Relaxed structures: I4/mmm In(101) on Fm-3m LaH2(111)

13 cells of In(101) on 9 of LaH2(111), with [2-1-2] along [10-1]; the film is strained by +0.5% and −0.1% in the plane and −0.2% along its normal. The learned potential PET-MAD placed the film on the substrate, for up to three pairs of terminations. DFT then relaxed up to 6 Å on each side of the interface, with the rest of the substrate held and the rest of the film rigid, and the same atoms of each slab alone.

The interface (H72In65La36), relaxed in r2SCAN+rVV10:
173
Lattice="11.9871 0 0 -5.9935 10.3811 0 0 0 38.4" pbc="T T F"
H -0.004 2.307 7.183
H 3.992 2.307 7.183
H 7.988 2.307 7.183
H -2.001 5.767 7.183
H 1.994 5.767 7.183
H 5.99 5.767 7.183
H -3.999 9.227 7.183
H -0.004 9.227 7.183
H 3.992 9.227 7.183
La 1.997 3.458 8.077
La 5.992 3.458 8.077
La 9.988 3.458 8.077
La -0.001 6.918 8.077
La 3.994 6.918 8.077
La 7.99 6.918 8.077
La -1.999 10.379 8.077
La 1.997 10.379 8.077
La 5.992 10.379 8.077
H 1.988 1.149 8.796
H 5.984 1.149 8.796
H 9.98 1.149 8.796
H -0.01 4.609 8.796
H 3.986 4.609 8.796
H 7.982 4.609 8.796
H -2.007 8.07 8.796
H 1.988 8.07 8.796
H 5.984 8.07 8.796
H 0 0.002 10.418
H 3.995 0.002 10.418
H 7.991 0.002 10.418
H -1.998 3.462 10.418
H 1.997 3.462 10.418
H 5.993 3.462 10.418
H -3.996 6.923 10.418
H -0.001 6.923 10.418
H 3.995 6.923 10.418
La 2 1.153 11.267
La 5.996 1.153 11.267
La 9.991 1.153 11.267
La 0.002 4.613 11.267
La 3.998 4.613 11.267
La 7.993 4.613 11.267
La -1.996 8.074 11.267
La 2 8.074 11.267
La 5.996 8.074 11.267
H 0 2.307 12.085
H 3.996 2.307 12.085
H 7.991 2.307 12.085
H -1.998 5.767 12.085
H 1.998 5.767 12.085
H 5.993 5.767 12.085
H -3.996 9.228 12.085
H 0 9.228 12.085
H 3.996 9.228 12.085
H 1.998 1.153 13.716
H 5.994 1.153 13.716
H 9.989 1.153 13.716
H 0 4.614 13.716
H 3.996 4.614 13.716
H 7.991 4.614 13.716
H -1.998 8.074 13.716
H 1.998 8.074 13.716
H 5.993 8.074 13.716
La 0.006 2.315 14.504
La 3.983 2.322 14.506
La 7.998 2.316 14.472
La -1.984 5.758 14.479
La 1.999 5.753 14.507
La 5.98 5.768 14.481
La -4.003 9.233 14.476
La -0.004 9.219 14.467
La 4.004 9.226 14.472
H 0.005 0.026 15.349
H -3.983 6.915 15.251
H 2.004 10.377 15.277
H 3.99 0.015 15.351
H -1.971 3.452 15.359
H 5.979 3.463 15.355
H 0.02 6.902 15.36
H 3.974 6.902 15.357
H 1.998 3.463 15.454
H 6.006 8.06 16.804
H 8.043 2.272 16.911
H 0.048 9.21 16.907
H 3.977 9.254 16.915
H -0.006 2.313 16.998
H 4.009 2.345 17.005
H 8.018 4.599 16.95
H -1.933 5.731 16.952
H 2.017 5.731 17.002
H 5.957 5.722 16.957
H -1.968 8.066 16.984
H -3.963 9.246 16.958
H 5.999 1.161 17.275
H 2.019 1.152 17.411
La -3.973 6.904 17.636
H 2.013 8.057 17.663
La 2.011 10.374 17.709
H 10.016 1.139 17.751
La 9.97 3.441 17.818
La 6.063 3.46 17.79
H 0.015 4.609 17.831
La -0.002 6.95 17.811
La 4.026 6.955 17.8
La -1.953 10.343 17.782
La 5.997 10.336 17.781
H 4.026 4.615 17.866
La 2.016 3.427 17.995
In 8.012 4.969 20.419
In -2.328 7.869 20.43
In 6.33 7.901 20.384
In 2.074 0.299 20.521
In 4.71 1.949 20.527
In 8.051 1.885 20.519
In 3.636 9.422 20.534
In 0.321 9.505 20.494
In -0.557 1.908 20.562
In -0.76 5.03 20.612
In 4.79 5.101 20.592
In 1.989 6.56 20.577
In 2.067 3.5 21.377
In 8.858 3.783 23.134
In -3.949 6.965 23.078
In 4.949 7.872 23.125
In -1.665 9.287 23.109
In 9.839 0.636 23.166
In 6.61 1.326 23.172
In 1.602 8.551 23.164
In -4.902 10.261 23.302
In 3.558 2.014 23.442
In -0.044 3.059 23.417
In 5.788 4.581 23.366
In 2.724 5.575 23.426
In -0.72 6.197 23.38
In 8.11 0.074 25.945
In 4.883 0.873 25.945
In 1.655 1.671 25.945
In 10.415 2.47 25.945
In 7.188 3.268 25.945
In 3.961 4.067 25.945
In 0.733 4.865 25.945
In -2.494 5.664 25.945
In 6.266 6.462 25.945
In 3.039 7.261 25.945
In -0.189 8.059 25.945
In -3.416 8.858 25.945
In 5.344 9.656 25.945
In 3.066 0.344 28.566
In -0.162 1.143 28.566
In 8.598 1.941 28.566
In 5.371 2.74 28.566
In 2.144 3.538 28.566
In -1.084 4.337 28.566
In 7.676 5.136 28.566
In 4.449 5.934 28.566
In 1.222 6.733 28.566
In -2.006 7.531 28.566
In 6.754 8.33 28.566
In 3.527 9.128 28.566
In 0.299 9.927 28.566
In 9.993 0.619 31.267
In 6.765 1.418 31.267
In 3.538 2.216 31.267
In 0.311 3.015 31.267
In 9.071 3.814 31.267
In 5.843 4.612 31.267
In 2.616 5.411 31.267
In -0.611 6.209 31.267
In -3.838 7.008 31.267
In 4.921 7.806 31.267
In 1.694 8.605 31.267
In -1.533 9.403 31.267
In -4.761 10.202 31.267

The strained slab of I4/mmm In(101) alone (In65), relaxed in r2SCAN+rVV10:
65
Lattice="11.9871 0 0 -5.9935 10.3811 0 0 0 24" pbc="T T F"
In 2.96 0.283 6.718
In -0.268 1.087 6.715
In 8.489 1.888 6.718
In 5.261 2.68 6.72
In 2.035 3.478 6.716
In -1.192 4.281 6.714
In 7.566 5.081 6.718
In 4.34 5.876 6.715
In 1.115 6.674 6.718
In -2.113 7.471 6.718
In 6.643 8.275 6.716
In 3.417 9.073 6.715
In 0.193 9.867 6.718
In 9.865 0.636 9.397
In 6.639 1.433 9.398
In 3.409 2.23 9.398
In 0.182 3.031 9.397
In 8.944 3.831 9.397
In 5.716 4.627 9.397
In 2.49 5.424 9.397
In -0.738 6.224 9.398
In -3.967 7.026 9.398
In 4.792 7.823 9.396
In 1.57 8.619 9.398
In -1.658 9.418 9.398
In -4.889 10.218 9.397
In 8.072 0.049 11.988
In 4.845 0.848 11.988
In 1.618 1.646 11.988
In 10.378 2.445 11.988
In 7.15 3.243 11.988
In 3.923 4.042 11.988
In 0.696 4.84 11.988
In -2.532 5.639 11.988
In 6.228 6.438 11.988
In 3.001 7.236 11.988
In -0.226 8.035 11.988
In -3.454 8.833 11.988
In 5.306 9.632 11.988
In 3.028 0.32 14.609
In -0.199 1.118 14.609
In 8.561 1.917 14.609
In 5.333 2.715 14.609
In 2.106 3.514 14.609
In -1.121 4.312 14.609
In 7.639 5.111 14.609
In 4.411 5.909 14.609
In 1.184 6.708 14.609
In -2.043 7.506 14.609
In 6.716 8.305 14.609
In 3.489 9.104 14.609
In 0.262 9.902 14.609
In 9.955 0.595 17.31
In 6.728 1.393 17.31
In 3.501 2.192 17.31
In 0.273 2.99 17.31
In 9.033 3.789 17.31
In 5.806 4.587 17.31
In 2.579 5.386 17.31
In -0.649 6.185 17.31
In -3.876 6.983 17.31
In 4.884 7.782 17.31
In 1.656 8.58 17.31
In -1.571 9.379 17.31
In -4.798 10.177 17.31
